Relaxed structures: amorphous SiO2/HfO2 with an oxide layer of 75% Ti and 25% Zr

Each slab has the added oxide between SiO2 below and HfO2 above. Learned potentials melted, quenched and relaxed it. DFT then relaxed only its middle, for up to 12 steps.

A slab (Hf24O112Si24Ti6Zr2), relaxed in r2SCAN:
168
Lattice="10.5 0 0 0 10.5 0 0 0 29" pbc="T T F"
O 4.412 6.795 5.249
O 7.144 5.593 5.35
O 6.762 8.245 5.389
O 9.366 8.758 5.397
O 7.743 0.365 5.583
O 1.712 7.989 5.579
O 9.973 4.476 5.832
O 1.966 5.513 5.785
Si 6.051 6.814 5.764
Si 2.872 6.86 5.97
Si 7.913 9.271 5.978
O 7.751 3.126 6.128
Si 8.308 4.665 6.154
Si 0.274 8.526 6.217
O 5.55 1.588 6.259
Si 7.18 1.645 6.458
Si 0.908 4.649 6.691
O 0.64 10.018 6.708
O 3.124 0.401 6.809
O 1.903 3.441 7.214
Si 4.538 0.977 7.377
O 5.881 6.712 7.376
O 10.245 7.582 7.417
O 3.268 7.054 7.547
O 8.402 5.485 7.551
O 7.734 9.245 7.626
Si 1.796 0.036 7.679
O 4.245 4.676 7.752
O 7.498 1.3 8.036
O 0.429 5.288 8.123
Si 4.544 6.226 8.134
Si 3.195 3.532 8.226
Si 9.655 6.299 8.202
O 5.365 10.351 8.227
O 4.045 2.17 8.335
O 1.057 1.199 8.574
Si 6.973 10.341 8.585
O 2.264 9.379 8.725
O 2.772 4.007 9.664
O 4.707 6.584 9.685
O 9.163 6.735 9.655
Si 0.473 1.116 10.12
O 7.18 10 10.125
Si 2.513 9.529 10.386
O 9.455 0.597 10.476
O 0.806 2.61 10.68
O 7.873 3.586 10.825
O 5.599 1.933 10.918
O 3.836 10.392 10.938
O 1.313 10.487 10.902
Si 2.15 3.473 11.021
O 5.431 4.532 11.077
Si 5.397 6.153 11.076
Si 8.513 6.967 11.114
O 2.348 8.076 11.09
O 6.887 6.782 11.182
Si 8.392 10.07 11.2
Si 6.383 3.273 11.341
O 8.867 8.528 11.484
Si 4.308 1.261 11.719
O 3.128 2.402 11.748
O 1.919 4.891 11.772
O 9.161 5.82 12.081
Ti 2.527 6.59 12.192
O 4.353 6.551 12.255
Ti 8.739 4.011 12.437
O 7.779 0.148 12.61
O 9.746 2.561 12.56
O 6.819 3.296 12.984
O 4.873 1.179 13.245
O 1.697 0.536 13.749
Ti 0.571 1.998 13.736
O 1.659 6.621 13.772
O 1.346 3.551 14.108
Si 7.504 10.024 14.108
O 6.323 8.963 14.234
O 9.217 4.395 14.352
Hf 5.928 2.317 14.517
O 8.945 9.376 14.456
O 3.461 9.135 14.717
Zr 0.631 5.28 14.858
O 4.642 6.379 15.048
Si 2.179 10.065 14.959
O 9.899 1.667 15.087
O 7.112 0.715 15.238
O 4.473 3.429 15.178
O 0.898 9.12 15.359
O 9.751 7.086 15.649
Zr 5.034 8.274 15.621
Si 9.879 8.737 15.58
Ti 9.059 3.118 15.753
O 7.166 3.449 15.832
Ti 4.198 4.993 15.995
O 2.329 5.064 16.198
O 2.493 0.472 16.268
O 10.47 3.999 16.479
O 6.808 7.315 16.453
O 9.128 9.106 17.039
Ti 8.349 7.073 17.058
O 5.784 9.522 17.35
O 8.431 2.171 17.544
O 5.362 5.025 17.516
O 3.847 7.854 17.469
O 8.327 5.297 17.604
Hf 7.178 0.389 17.709
O 5.868 1.958 17.741
O 0.553 2.006 17.865
Hf 7.005 3.759 17.936
Hf 1.529 3.908 17.859
O 0.531 5.837 17.953
Hf 1.921 0.548 18.118
O 1.173 9.061 18.079
O 3.007 2.477 18.378
Hf 2.066 7.183 18.377
O 2.885 5.22 18.741
O 8.726 7.405 18.963
O 8.62 0.179 19.143
Hf 4.768 8.905 19.134
O 3.524 0.079 19.236
Hf 9.965 9.057 19.213
Hf 4.636 1.853 19.33
Hf 9.655 2.034 19.29
Hf 9.612 5.531 19.33
Hf 4.675 5.731 19.363
O 8.434 3.746 19.531
O 6.011 0.244 19.672
O 0.521 3.839 19.693
O 5.65 3.793 19.722
O 5.939 7.302 19.723
O 0.576 0.362 19.802
O 3.384 7.448 19.84
O 0.591 7.34 19.871
O 4.702 2.058 21.433
O 9.956 2.056 21.409
O 4.701 5.557 21.432
O 9.955 5.555 21.409
O 4.701 9.056 21.433
O 9.955 9.056 21.409
O 1.984 2.05 21.618
O 7.229 2.059 21.617
O 1.983 5.552 21.616
O 7.228 5.556 21.617
O 1.984 9.052 21.619
O 7.226 9.057 21.619
Hf 0.87 0.301 21.897
Hf 6.114 0.308 21.914
Hf 0.869 3.801 21.894
Hf 6.114 3.807 21.915
Hf 0.869 7.302 21.894
Hf 6.114 7.306 21.914
Hf 3.449 2.05 23.016
Hf 8.706 2.056 22.997
Hf 3.448 5.551 23.014
Hf 8.706 5.555 22.996
Hf 3.45 9.051 23.016
Hf 8.705 9.055 22.997
O 2.301 0.301 23.437
O 4.744 0.305 23.389
O 7.558 0.309 23.432
O 9.997 0.306 23.364
O 2.302 3.801 23.432
O 4.745 3.805 23.39
O 7.56 3.808 23.433
O 10 3.803 23.365
O 2.301 7.3 23.432
O 4.745 7.302 23.389
O 7.559 7.306 23.431
O 9.999 7.306 23.363

A slab (Hf24O112Si24Ti6Zr2), relaxed in r2SCAN:
168
Lattice="10.5 0 0 0 10.5 0 0 0 29" pbc="T T F"
O 4.008 6.889 5.354
O 0.987 2.714 5.492
O 1.86 5.415 5.48
O 1.375 8.033 5.537
O 0.278 0.039 5.684
O 5.607 4.732 5.724
O 6.736 7.254 5.738
O 9.162 8.438 5.891
Si 5.41 6.345 6.048
Si 2.464 6.873 5.95
O 5.872 1.86 6.075
Si 0.933 4.253 6.113
O 9.908 4.815 6.219
Si 0.179 8.973 6.191
Si 1.073 1.298 6.343
O 6.916 9.828 6.337
Si 6.163 3.413 6.541
Si 7.649 8.38 6.529
O 2.594 0.757 6.564
O 7.766 3.491 6.56
Si 6.219 0.589 7.072
Si 8.824 4.387 7.359
O 1.383 4.031 7.643
O 5.21 6.527 7.646
O 2.664 7.051 7.57
O 4.829 0.07 7.768
O 0.377 8.959 7.789
O 0.527 1.597 7.873
Si 3.307 0.58 8.019
O 5.564 3.476 8.042
O 8.032 5.595 8.039
O 7.77 8.082 8.139
O 7.292 1.156 8.184
Si 3.836 6.4 8.497
O 3.392 2.081 8.642
Si 0.557 3.048 8.621
O 9.531 3.603 8.599
O 3.46 4.846 8.62
Si 4.21 3.451 8.905
O 2.446 10.055 8.982
Si 7.985 6.817 9.112
Si 1.056 9.326 9.168
Si 6.909 0.374 9.702
O 4.172 7.355 9.771
O 0.12 10.453 9.77
O 6.122 9.403 9.869
O 6.702 6.777 10.076
O 9.276 6.97 10.085
O 0.93 3.075 10.174
O 1.117 8.076 10.184
Si 5.589 7.921 10.411
O 6.015 1.431 10.548
O 4.301 3.536 10.544
O 8.243 0.313 10.56
Si 9.724 0.056 11.064
Si 10.325 7.694 11.108
Si 0.663 2.728 11.738
O 10.311 1.346 11.811
O 9.751 9.091 11.78
Si 3.797 3.21 12.043
O 5.394 7.848 12.012
Si 5.95 1.498 12.168
O 2.213 2.997 12.277
O 0.293 6.79 12.339
O 4.386 1.766 12.526
O 6.423 0.117 12.839
O 6.735 2.753 12.866
O 10.458 3.634 12.884
O 4.444 4.326 13.062
Ti 5.197 7.79 13.822
O 1.007 1.386 14.026
Ti 6.01 3.971 14.046
O 3.972 9.003 14.073
O 6.652 5.707 14.316
Zr 0.642 6.848 14.286
Ti 1.05 3.261 14.393
Si 6.641 10.345 14.428
O 1.747 5.133 14.452
O 1.178 9.03 14.58
O 6.56 8.736 14.659
O 8.043 0.499 14.858
Si 1.156 0.134 14.998
O 9.452 6.399 15.08
O 4.151 6.769 15.1
O 5.449 0.639 15.253
O 2.749 2.957 15.306
O 7.848 3.628 15.377
O 5.054 3.539 15.539
Ti 7.971 5.454 15.579
O 2.69 0.231 15.684
Ti 4.053 1.672 15.835
O 10.472 3.252 15.848
Hf 3.391 4.958 15.804
Zr 3.03 8.549 15.839
Hf 8.781 1.882 16.024
O 10.498 0.389 16.123
O 1.666 7.025 16.16
O 7.343 6.011 17.188
O 7.27 1.471 17.447
O 2.214 4.726 17.405
O 4.502 5.669 17.533
O 4.305 8.628 17.481
O 4.431 1.526 17.596
O 1.772 9.061 17.654
O 1.713 1.861 17.842
O 10.012 5.428 17.796
O 9.738 8.838 17.799
O 9.674 1.978 17.899
O 6.8 9.079 17.854
Hf 5.788 7.18 18.03
Hf 0.524 7.254 17.951
Hf 0.602 3.591 18.058
Hf 0.548 0.174 18.155
Ti 6.044 0.229 18.227
O 7.317 3.816 19.149
Hf 3.32 5.214 19.201
Hf 8.464 5.422 19.21
O 2.073 7.026 19.199
Hf 3.165 8.879 19.248
Hf 3.179 1.926 19.285
Hf 8.239 2.108 19.321
Hf 8.386 8.902 19.289
O 7.261 7.113 19.459
O 4.626 0.038 19.609
O 2.07 0.104 19.593
O 7.193 0.28 19.644
O 1.957 3.657 19.598
O 9.756 0.095 19.715
O 4.466 3.58 19.698
O 9.789 3.67 19.725
O 4.588 7.169 19.695
O 9.802 7.192 19.713
O 3.404 1.882 21.372
O 8.655 1.885 21.361
O 3.404 5.381 21.372
O 8.658 5.387 21.358
O 3.4 8.889 21.373
O 8.654 8.896 21.358
O 0.686 1.886 21.564
O 5.932 1.883 21.566
O 0.687 5.383 21.56
O 5.932 5.386 21.558
O 0.683 8.888 21.565
O 5.93 8.886 21.559
Hf 10.07 0.138 21.846
Hf 10.072 3.634 21.843
Hf 10.073 7.135 21.841
Hf 4.816 0.135 21.855
Hf 4.819 3.634 21.852
Hf 4.818 7.135 21.853
Hf 7.41 1.884 22.948
Hf 7.408 5.386 22.943
Hf 7.407 8.886 22.944
Hf 2.156 1.883 22.958
Hf 2.155 5.381 22.956
Hf 2.154 8.885 22.959
O 3.452 0.134 23.334
O 8.703 0.138 23.321
O 3.452 3.631 23.328
O 8.703 3.637 23.314
O 3.453 7.133 23.328
O 8.705 7.138 23.311
O 1.008 0.136 23.379
O 6.262 0.133 23.377
O 1.008 3.635 23.379
O 6.263 3.639 23.374
O 1.01 7.132 23.374
O 6.264 7.137 23.372

A slab (Hf24O112Si24Ti6Zr2), relaxed in r2SCAN:
168
Lattice="10.5 0 0 0 10.5 0 0 0 29" pbc="T T F"
O 7.545 0.778 5.204
O 10.329 0.141 5.32
O 1.851 8.677 5.432
O 4.796 1.503 5.548
O 2.401 5.958 5.65
O 2.276 0.732 5.698
O 6.737 3.185 5.716
Si 8.825 0.057 5.933
O 4.416 7.71 5.933
O 8.548 8.969 5.928
Si 6.364 1.635 5.961
Si 1.202 10.078 6.026
O 6.147 5.694 6.128
Si 2.773 7.508 6.085
O 2.776 3.269 6.208
Si 3.366 1.736 6.315
Si 2.027 4.667 6.618
O 0.393 4.509 6.664
Si 6.69 4.343 6.829
O 9.346 6.672 6.869
Si 5.548 6.995 6.89
Si 8.456 7.984 7.193
O 8.212 4.478 7.371
O 6.854 7.806 7.402
O 8.913 0.657 7.465
O 6.475 1.238 7.544
Si 9.656 5.201 7.48
O 0.888 9.844 7.616
O 2.497 7.604 7.685
O 3.584 1.217 7.831
O 5.593 3.934 7.971
O 2.55 5.073 8.106
O 4.798 6.534 8.25
Si 7.773 1.135 8.527
O 9.142 8.653 8.498
Si 3.217 6.475 8.596
Si 0.05 9.358 8.918
O 10.115 5.268 9.027
O 7.346 10.15 9.224
Si 3.693 1.693 9.427
Si 5.9 3.966 9.606
O 2.27 2.501 9.744
O 7.527 4.347 9.835
O 10.263 0.177 9.867
O 7.827 1.96 9.885
O 4.982 2.638 9.914
O 0.927 8.407 9.877
Si 9.125 4.608 10.198
O 2.971 6.479 10.186
O 3.868 0.37 10.308
O 10.1 3.322 10.496
O 5.247 5.141 10.518
O 5.554 8.035 10.499
Ti 6.952 9.2 10.656
Si 1.175 2.985 10.851
O 9.103 5.65 11.408
O 8.339 8.243 11.396
Si 10.375 0.468 11.478
Si 7.501 1.479 11.465
O 1.791 4.353 11.513
Si 1.334 8.472 11.455
O 6.415 0.252 11.555
Si 2.283 5.883 11.55
Ti 5.233 6.602 11.571
O 2.877 8.793 11.732
O 0.932 1.677 11.814
O 8.9 0.852 12.007
O 1.129 6.932 11.982
Ti 4.161 10.074 11.992
Si 8.383 6.847 12.24
O 0.427 9.611 12.185
O 6.961 2.708 12.302
O 6.799 6.399 12.407
O 3.545 6.085 12.588
O 5.304 8.919 13.049
O 3.385 0.629 13.105
O 9.239 6.942 13.603
Zr 6.644 3.437 14.177
O 5.281 4.828 14.319
O 8.303 4.393 14.459
Ti 2.305 1.087 14.63
O 0.658 4.79 14.611
Zr 3.844 5.979 14.7
Si 5.722 8.806 14.651
Ti 9.581 5.559 14.786
O 7.221 8.175 14.773
O 2.82 2.731 14.968
O 0.512 1.596 15.235
O 4.643 7.67 15.179
O 5.772 10.175 15.467
O 6.364 2.331 15.663
O 9.808 9.618 15.732
O 2.821 0.084 15.945
Ti 8.643 8.311 15.932
Hf 1.24 3.449 16.036
O 2.826 5.185 16.159
O 9.497 6.585 16.359
Hf 10.289 0.668 16.97
Hf 6.151 0.915 17.037
O 9.736 3.632 16.969
O 8.318 1.2 17.218
O 1.533 1.87 17.507
O 7.924 8.807 17.477
O 4.391 1.926 17.572
O 1.358 4.301 17.945
O 1.076 9.82 17.937
Hf 2.978 0.375 18.014
O 5.072 4.786 17.985
O 4.819 9.978 18.019
O 7.867 4.901 18.139
Hf 3.062 5.553 18.131
Hf 10.077 5.483 18.166
O 3.911 7.265 18.23
O 1.335 6.713 18.392
Hf 8.486 2.801 18.576
Si 6.43 5.364 18.751
O 6.576 2.069 18.853
O 10.08 1.664 19.038
O 6.451 6.944 19.169
Hf 4.737 2.925 19.329
O 9.598 7.032 19.329
Hf 1.225 2.809 19.401
Hf 0.945 8.426 19.377
Hf 8.125 8.382 19.436
Hf 4.799 8.52 19.381
O 2.962 1.694 19.656
O 9.987 4.171 19.752
O 3.061 4.31 19.803
O 2.875 9.341 19.785
O 6.515 9.502 19.944
O 9.795 9.493 19.895
O 6.249 4.351 20.002
O 1.163 3.039 21.54
O 4.665 3.038 21.537
O 8.167 3.041 21.535
O 1.156 8.29 21.532
O 4.666 8.289 21.532
O 8.176 8.29 21.532
O 1.164 0.317 21.727
O 4.665 0.314 21.728
O 8.167 0.317 21.724
O 1.162 5.565 21.729
O 4.663 5.563 21.729
O 8.164 5.566 21.724
Hf 2.911 4.449 22.022
Hf 9.912 4.448 22.02
Hf 6.414 4.45 22.019
Hf 2.912 9.703 22.016
Hf 6.417 9.701 22.014
Hf 9.915 9.698 22.018
Hf 1.164 1.783 23.122
Hf 4.665 1.786 23.119
Hf 8.167 1.784 23.118
Hf 1.161 7.037 23.117
Hf 4.664 7.036 23.116
Hf 8.166 7.036 23.115
O 2.914 0.637 23.543
O 6.416 0.637 23.542
O 9.914 0.633 23.545
O 2.914 3.079 23.495
O 6.416 3.078 23.49
O 9.91 3.076 23.494
O 2.913 5.89 23.544
O 6.414 5.888 23.543
O 9.911 5.884 23.545
O 2.91 8.329 23.484
O 6.417 8.329 23.484
O 9.915 8.328 23.495

A slab (Hf24O112Si24Ti6Zr2), relaxed in r2SCAN:
168
Lattice="10.5 0 0 0 10.5 0 0 0 29" pbc="T T F"
O 3.939 5.173 5.313
O 6.318 6.711 5.29
O 1.421 1.264 5.544
O 8.316 8.392 5.469
O 9.181 1.003 5.61
O 1.202 4.577 5.608
O 3.978 0.631 5.745
O 0.269 9.429 5.745
O 8.992 4.563 5.807
O 10.44 6.802 5.816
O 5.67 9.144 5.777
O 6.534 1.057 5.969
Si 5.37 5.598 5.982
Si 0.126 0.5 6.128
O 6.305 4.277 6.138
Si 6.825 8.054 6.051
Si 2.709 4.539 6.201
Si 9.786 8.22 6.175
Si 10.389 5.257 6.289
Si 5.329 0.082 6.419
Si 2.78 1.459 6.413
O 3.137 3.019 6.498
Si 7.97 1.132 6.692
Si 7.769 4.099 6.796
O 8.038 2.604 7.327
O 4.993 6.322 7.382
O 2.613 5.385 7.585
O 0.086 0.824 7.74
O 7.034 8.044 7.68
O 9.595 8.329 7.79
O 8.042 10.459 7.803
O 2.591 0.856 7.914
O 10.423 5.112 7.924
O 5.168 0.045 8.042
O 7.86 4.992 8.146
Si 3.793 6.082 8.425
Si 8.206 8.943 8.369
Si 1.27 0.757 8.841
Si 9.235 4.966 9.016
O 3.335 7.302 9.396
O 4.299 4.921 9.484
Si 5.085 0.107 9.682
O 1.206 9.866 9.667
O 0.864 1.865 9.933
O 9.485 6.258 9.937
O 8.489 8.967 9.949
O 9.448 3.705 10.001
O 3.628 10.226 10.244
O 5.984 9.412 10.299
O 5.471 1.529 10.391
O 2.767 3.117 10.71
O 6.911 6.969 10.827
Si 3.7 4.405 10.897
Ti 8.657 7.455 10.914
Si 2.226 9.85 10.918
O 7.131 3.449 10.988
Si 3.212 7.228 11.042
Si 1.626 2.169 11.324
Si 8.682 3.488 11.402
Si 6.035 8.216 11.392
O 2.895 5.704 11.505
O 2.153 8.361 11.544
Si 5.886 2.599 11.57
O 4.576 7.677 11.765
O 1.938 0.618 11.938
O 4.831 3.804 11.873
O 8.931 2.156 12.267
O 9.036 4.762 12.38
O 9.396 7.884 12.528
O 1.017 2.852 12.633
O 6.802 8.667 12.748
O 6.246 1.924 13.013
Ti 8.298 8.463 13.799
Hf 8.055 1.764 13.972
Si 8.898 5.072 13.956
O 7.609 6.167 13.961
O 8.464 10.245 14.083
O 3.457 1.94 14.216
Zr 1.468 1.904 14.359
O 10.143 5.745 14.692
O 8.501 3.743 14.799
O 9.946 1.538 14.876
O 4.979 6.351 15.012
O 5.699 10.316 15.022
O 9.977 8.384 15.054
Si 6.577 6.423 15.207
Hf 4.884 1.63 15.441
O 1.507 0.11 15.473
O 7.014 7.966 15.574
O 6.782 2.331 15.717
Zr 9.914 10.241 15.78
O 1.518 3.081 15.949
O 2.156 5.54 15.987
Hf 0.418 6.844 16.126
O 2.144 8.003 16.148
Ti 3.628 6.688 16.265
O 7.16 5.508 16.404
Ti 6.123 9.399 16.441
O 7.931 10.259 16.654
O 4.298 0.321 17.005
O 4.049 2.822 16.972
Hf 7.907 3.445 17.008
Ti 2.546 3.97 17.059
O 4.589 8.208 17.112
Hf 2.4 9.9 17.182
O 9.462 7.675 17.443
O 4.079 5.401 17.511
O 9.472 4.868 17.615
O 9.187 1.877 17.697
O 0.327 9.887 17.655
Hf 8.08 6.375 18.15
O 6.396 1.806 18.383
O 0.996 6.437 18.352
O 6.469 9.466 18.445
Hf 7.806 0.445 18.501
O 2.156 1.159 18.478
O 1.418 3.724 18.583
O 7.058 4.421 18.583
Hf 4.376 1.595 18.764
O 2.253 8.719 18.828
O 6.377 6.916 18.992
Hf 0.33 8.292 19.049
Hf 0.277 1.682 19.093
Ti 0.138 4.946 19.185
Hf 5.238 5.117 19.201
Hf 4.836 8.427 19.185
O 4.194 3.394 19.652
O 9.386 6.637 19.726
O 4.233 10.302 19.698
O 9.453 10.449 19.663
O 9.721 3.308 19.752
O 4.019 6.695 19.767
O 0.182 1.526 21.316
O 5.433 1.527 21.318
O 0.183 5.036 21.314
O 5.433 5.032 21.317
O 0.184 8.534 21.315
O 5.433 8.533 21.317
O 2.905 1.537 21.511
O 8.155 1.538 21.511
O 2.906 5.036 21.512
O 8.154 5.036 21.51
O 2.905 8.535 21.51
O 8.157 8.535 21.511
Hf 4.02 3.287 21.804
Hf 9.268 3.288 21.8
Hf 4.02 6.787 21.801
Hf 9.271 6.786 21.798
Hf 4.021 10.286 21.8
Hf 9.271 10.286 21.799
Hf 1.435 1.533 22.9
Hf 6.685 1.533 22.902
Hf 1.434 5.035 22.9
Hf 6.685 5.035 22.902
Hf 1.435 8.534 22.9
Hf 6.687 8.534 22.901
O 0.142 3.287 23.27
O 2.583 3.285 23.328
O 5.392 3.285 23.275
O 7.833 3.287 23.327
O 0.141 6.787 23.272
O 2.583 6.785 23.325
O 5.392 6.789 23.273
O 7.834 6.784 23.326
O 0.141 10.286 23.272
O 2.582 10.285 23.324
O 5.393 10.286 23.273
O 7.833 10.285 23.324

A slab (Hf24O112Si24Ti6Zr2), relaxed in r2SCAN:
168
Lattice="10.5 0 0 0 10.5 0 0 0 29" pbc="T T F"
O 1.486 5.811 5.092
O 2.027 2.975 5.348
O 1.448 0.438 5.386
O 0.643 8.482 5.448
O 9.312 0.175 5.766
O 3.98 1.221 5.763
O 10.128 4.132 5.845
Si 1.259 4.335 5.805
O 6.756 0.891 5.929
Si 1.515 7.2 6.001
O 5.111 9.277 6.009
Si 0.287 9.986 6.008
Si 2.407 1.551 6.082
O 3.102 7.544 6.215
Si 5.26 0.381 6.334
Si 8.188 0.898 6.741
Si 4.492 8.036 6.893
O 7.865 5.227 7.021
O 8.543 2.497 7.067
Si 9.067 4.085 7.1
O 5.612 6.841 7.088
O 1.867 4.511 7.308
O 0.76 6.857 7.407
O 0.387 9.993 7.631
O 2.063 1.444 7.712
O 5.217 0.581 7.934
Si 6.961 6.324 7.887
O 8.077 10.421 8.086
Si 0.943 5.465 8.228
O 7.754 7.709 8.32
O 4.125 8.691 8.35
O 10.018 4.666 8.351
Si 0.948 0.635 8.632
Si 7.767 9.147 9.017
Si 4.861 9.972 9.043
O 10.257 1.663 9.102
O 6.616 5.501 9.256
O 7.895 3.167 9.616
O 6.295 9.393 9.602
O 1.5 5.85 9.686
O 1.57 10.429 9.91
Si 9.153 2.252 10.149
O 8.964 9.102 10.105
Si 7.055 4.382 10.339
O 4.256 10.47 10.466
O 8.481 1.033 10.962
O 5.707 3.857 11.087
O 9.969 3.191 11.181
Si 1.545 5.614 11.287
O 2.219 4.151 11.445
Si 9.014 10.062 11.399
Si 1.494 0.076 11.521
O 8.039 4.972 11.506
O 1.952 1.574 11.889
O 0.052 5.619 11.929
Si 4.147 9.773 11.949
O 0.007 10.212 12.001
Si 9.459 4.444 12.081
O 2.407 6.689 12.116
O 4.766 8.287 12.088
O 2.545 9.559 12.171
Si 2.361 2.981 12.523
O 8.031 9.442 12.487
Si 5.22 3.974 12.635
O 3.943 2.972 12.954
O 4.816 5.489 13.013
Ti 3.886 7.055 13.108
O 4.687 0.172 13.203
O 6.484 3.509 13.55
O 9.391 3.886 13.611
O 1.439 3.226 13.832
Zr 7.593 9.672 14.341
O 7.312 1.104 14.402
Si 10.464 3.068 14.528
O 6.384 8.057 14.52
O 2.073 0.247 14.763
O 10.124 1.522 14.811
Si 6.739 2.521 14.797
O 3.571 7.729 14.792
Hf 3.954 0.745 14.941
O 9.529 9.273 14.921
O 5.19 2.34 15.389
O 1.903 5.695 15.4
Zr 0.532 0.132 15.94
O 5.182 5.553 15.884
O 0.027 3.716 16.023
Ti 6.24 7.044 15.957
O 7.39 3.164 16.131
O 5.061 10.17 16.111
O 8.035 6.57 16.243
Hf 2.409 7.351 16.402
Ti 9.243 8.034 16.381
O 0.711 8.392 16.416
O 2.997 3.051 16.482
Ti 1.66 4.388 16.623
O 7.852 9.341 16.574
Hf 5.191 3.873 16.804
O 2.262 0.477 17.314
O 5.945 7.784 17.638
Hf 6.298 9.95 17.612
O 9.955 1.108 17.722
O 2.049 5.922 17.822
Hf 8.615 2.69 17.901
O 3.392 8.335 18.098
O 6.503 4.406 18.24
O 9.156 7.693 18.171
O 7.079 1.211 18.302
O 9.063 4.563 18.291
O 3.99 4.21 18.367
Hf 2.761 2.256 18.525
O 1.266 3.624 18.463
Hf 7.853 6.037 18.595
O 4.473 1.151 18.779
Ti 2.423 9.852 18.857
O 0.792 9.239 19.026
O 6.078 9.529 19.613
Ti 10.163 0.801 19.731
O 1.529 1.068 19.677
Hf 2.014 5.065 19.693
Hf 4.768 7.932 19.707
O 6.118 6.364 19.834
O 9.093 2.26 19.876
Hf 5.207 4.543 19.964
Hf 10.094 7.918 19.981
Hf 5.907 1.115 20.125
O 0.898 6.494 20.243
O 3.638 6.191 20.311
O 9.112 9.854 20.333
O 6.293 2.954 20.445
O 3.279 3.212 20.375
O 8.664 6.498 20.352
O 3.483 9.537 20.364
O 4.81 1.076 22.006
O 10.057 1.085 21.994
O 4.814 4.578 22.003
O 10.059 4.583 21.997
O 4.814 8.07 22.009
O 10.062 8.079 21.998
O 2.283 1.071 22.19
O 7.53 1.086 22.197
O 2.284 4.57 22.191
O 7.532 4.588 22.202
O 2.288 8.069 22.197
O 7.532 8.082 22.201
Hf 3.4 2.822 22.483
Hf 8.645 2.835 22.482
Hf 3.402 6.319 22.486
Hf 8.647 6.334 22.486
Hf 3.4 9.822 22.488
Hf 8.645 9.835 22.481
Hf 0.81 1.073 23.578
Hf 6.061 1.081 23.591
Hf 0.811 4.571 23.581
Hf 6.061 4.581 23.593
Hf 0.812 8.071 23.582
Hf 6.063 8.078 23.595
O 1.959 2.819 24.004
O 4.767 2.83 23.96
O 7.21 2.832 24.013
O 10.018 2.831 23.954
O 1.956 6.318 24.005
O 4.764 6.322 23.968
O 7.209 6.334 24.019
O 10.016 6.329 23.959
O 1.955 9.821 24.005
O 4.764 9.828 23.967
O 7.207 9.832 24.01
O 10.014 9.834 23.952
